Relaxed surfaces of Ga3Ti4C4Ta2 (P-6m2)

Miller indices refer to the conventional cell with roughly a = 3.1 Å, c = 20.9 Å. A slab's termination, or an adsorbate's site, needn't be the most stable one. Unless it was free, the lattice is the bulk crystal's, which may come from another functional.

A (0001) slab (4 C, 3 Ga, 2 Ta and 4 Ti atoms), relaxed in RPBE:
13
Lattice="3.1449 0 0 -1.5725 2.7236 0 0 0 33.3762" pbc="T T F"
Ga 0 0 7.463
Ti 1.572 0.908 9.656
C 0 1.816 10.74
Ta 0 0 12.07
C 1.572 0.908 13.411
Ti 0 1.816 14.492
Ga 0 0 16.688
Ti 0 1.816 18.885
C 1.572 0.908 19.965
Ta 0 0 21.307
C 0 1.816 22.637
Ti 1.572 0.908 23.72
Ga 0 0 25.913

A (0001) slab with H added as an adsorbate (16 C, 12 Ga, 1 H, 8 Ta and 16 Ti atoms), relaxed in RPBE with the first 28 atoms held:
53
Lattice="6.2898 0 0 -3.1449 5.4472 0 0 0 33.3762" pbc="T T F"
Ga 0 0 6.213
Ga 3.145 0 6.213
Ga -1.572 2.724 6.213
Ga 1.572 2.724 6.213
Ti 1.572 0.908 8.406
Ti 4.717 0.908 8.406
Ti 0 3.631 8.406
Ti 3.145 3.631 8.406
C 0 1.816 9.49
C 3.145 1.816 9.49
C -1.572 4.539 9.49
C 1.572 4.539 9.49
Ta 0 0 10.82
Ta 3.145 0 10.82
Ta -1.572 2.724 10.82
Ta 1.572 2.724 10.82
C 1.572 0.908 12.161
C 4.717 0.908 12.161
C 0 3.631 12.161
C 3.145 3.631 12.161
Ti 0 1.816 13.242
Ti 3.145 1.816 13.242
Ti -1.572 4.539 13.242
Ti 1.572 4.539 13.242
Ga 0 0 15.438
Ga 3.145 0 15.438
Ga -1.572 2.724 15.438
Ga 1.572 2.724 15.438
Ti 0 1.817 17.631
Ti 3.145 1.816 17.636
Ti -1.571 4.538 17.631
Ti 1.571 4.539 17.631
C 1.572 0.907 18.713
C 4.718 0.907 18.713
C 0 3.631 18.713
C 3.145 3.632 18.713
Ta 0 0 20.041
Ta -1.569 2.725 20.055
Ta 1.57 2.725 20.054
Ta 0 5.444 20.054
C 0 1.825 21.387
C 3.145 1.816 21.374
C -1.564 4.534 21.387
C 1.564 4.535 21.387
Ti 1.56 0.901 22.448
Ti 4.73 0.901 22.45
Ti 3.145 3.646 22.45
Ti 0 3.631 22.525
Ga 3.143 0.19 24.605
Ga 1.736 2.627 24.605
Ga 4.553 2.629 24.607
Ga 3.143 5.446 24.69
H 3.144 5.447 26.263

A (0001) slab (16 C, 12 Ga, 8 Ta and 16 Ti atoms), relaxed in RPBE with the first 28 atoms held:
52
Lattice="6.2898 0 0 -3.1449 5.4472 0 0 0 33.3762" pbc="T T F"
Ga 0 0 6.213
Ga 3.145 0 6.213
Ga -1.572 2.724 6.213
Ga 1.572 2.724 6.213
Ti 1.572 0.908 8.406
Ti 4.717 0.908 8.406
Ti 0 3.631 8.406
Ti 3.145 3.631 8.406
C 0 1.816 9.49
C 3.145 1.816 9.49
C -1.572 4.539 9.49
C 1.572 4.539 9.49
Ta 0 0 10.82
Ta 3.145 0 10.82
Ta -1.572 2.724 10.82
Ta 1.572 2.724 10.82
C 1.572 0.908 12.161
C 4.717 0.908 12.161
C 0 3.631 12.161
C 3.145 3.631 12.161
Ti 0 1.816 13.242
Ti 3.145 1.816 13.242
Ti -1.572 4.539 13.242
Ti 1.572 4.539 13.242
Ga 0 0 15.438
Ga 3.145 0 15.438
Ga -1.572 2.724 15.438
Ga 1.572 2.724 15.438
Ti 0 1.815 17.63
Ti 3.145 1.816 17.633
Ti -1.573 4.539 17.63
Ti 1.573 4.539 17.63
C 1.572 0.908 18.711
C 4.718 0.908 18.711
C 0 3.631 18.71
C 3.145 3.632 18.711
Ta 0 0 20.049
Ta -1.571 2.725 20.05
Ta 1.571 2.724 20.05
Ta 0 5.445 20.05
C 0 1.817 21.381
C 3.145 1.816 21.378
C -1.572 4.539 21.381
C 1.571 4.539 21.382
Ti 1.573 0.908 22.459
Ti 4.717 0.908 22.459
Ti 0 3.631 22.474
Ti 3.145 3.631 22.459
Ga 6.289 0 24.644
Ga 3.144 0.025 24.659
Ga 1.594 2.71 24.659
Ga 4.697 2.712 24.66
